Relaxed crystal structures

CoMnO3(OH) (P21), relaxed in r2SCAN+U:
{"group": "P2_1", "cell": {"a": 4.21, "b": 4.587, "c": 5.716, "beta": 90.16}, "sites": [["Co", "2a", 0.7437, 0, 0.8738], ["Mn", "2a", 0.7464, 0.0112, 0.3847], ["O", "2a", 0.9942, 0.3524, 0.8746], ["O", "2a", 0.4999, 0.6531, 0.8741], ["O", "2a", 0.0194, 0.3397, 0.375], ["O", "2a", 0.488, 0.6654, 0.3748], ["H", "2a", 0.7923, 0.4841, 0.8751]]}

NiMnO2(OH)2 (P21), relaxed in r2SCAN+U:
{"group": "P2_1", "cell": {"a": 4.325, "b": 4.827, "c": 5.904, "beta": 90.03}, "sites": [["Ni", "2a", 0.7359, 0, 0.874], ["Mn", "2a", 0.7274, 0.0063, 0.3739], ["O", "2a", 0.0022, 0.3563, 0.8584], ["O", "2a", 0.5035, 0.6388, 0.8556], ["O", "2a", 0.9831, 0.3469, 0.3841], ["O", "2a", 0.5157, 0.6613, 0.389], ["H", "2a", 0.8105, 0.4782, 0.8565], ["H", "2a", 0.8019, 0.4823, 0.3828]]}

CoMnO3(OH) (Pc), relaxed in r2SCAN+U:
{"group": "Pc", "cell": {"a": 4.203, "b": 5.436, "c": 4.866, "beta": 89.19}, "sites": [["Mn", "2a", 0, 0.1245, 0.25], ["Co", "2a", 0.5116, 0.6414, 0.2604], ["O", "2a", 0.2527, 0.3923, 0.4326], ["O", "2a", 0.7573, 0.6103, 0.5853], ["O", "2a", 0.2435, 0.1123, 0.9277], ["O", "2a", 0.7637, 0.8859, 0.0808], ["H", "2a", 0.0498, 0.4861, 0.4998]]}
